Relaxed structures: WSi2N4 on SiH

In the stack, the two sheets are strained by up to about 3% to share a cell.

The stack (H8N28Si22W7), relaxed in r2SCAN+rVV10:
65
Lattice="7.6865 0 0 -3.8432 6.6567 0 0 0 27.2561" pbc="T T F"
H 0 0 6.999
H 3.844 0.001 6.998
H -1.922 3.328 6.998
H 1.922 3.328 6.999
Si 0 0 8.491
Si 3.844 0 8.49
Si -1.922 3.329 8.49
Si 1.921 3.328 8.491
Si -0.002 2.219 9.219
Si 3.844 2.219 9.22
Si -1.92 5.547 9.218
Si 1.921 5.546 9.22
H -0.001 2.22 10.71
H 3.843 2.219 10.71
H -1.92 5.547 10.708
H 1.921 5.546 10.71
N 3.604 0.802 13.292
N 0.861 1.754 13.297
N 5.801 2.706 13.29
N 3.055 3.658 13.29
N 0.309 4.607 13.29
N -2.437 5.559 13.301
N 2.507 6.512 13.295
Si 1.957 0.486 13.784
Si -0.788 1.439 13.782
Si 4.153 2.389 13.779
Si 1.408 3.34 13.78
Si -1.337 4.29 13.781
Si 3.603 5.242 13.783
Si 0.859 6.193 13.78
N 1.958 0.488 15.519
N -0.788 1.439 15.517
N 4.153 2.389 15.515
N 1.408 3.34 15.516
N -1.336 4.29 15.517
N 3.603 5.241 15.518
N 0.859 6.192 15.516
W 0.31 0.17 16.772
W 5.252 1.121 16.771
W 2.507 2.072 16.771
W -0.238 3.023 16.771
W 4.702 3.974 16.771
W 1.957 4.924 16.771
W -0.788 5.876 16.771
N 1.957 0.487 18.026
N -0.788 1.438 18.026
N 4.153 2.389 18.025
N 1.409 3.34 18.026
N -1.337 4.29 18.025
N 3.604 5.242 18.026
N 0.859 6.193 18.025
Si 1.957 0.487 19.762
Si -0.789 1.438 19.762
Si 4.153 2.389 19.761
Si 1.408 3.34 19.761
Si -1.337 4.29 19.761
Si 3.604 5.242 19.762
Si 0.859 6.193 19.761
N 0.31 4.608 20.25
N 3.604 0.804 20.25
N 0.859 1.755 20.251
N 5.8 2.706 20.251
N 3.055 3.657 20.251
N -2.435 5.559 20.25
N 2.506 6.509 20.25
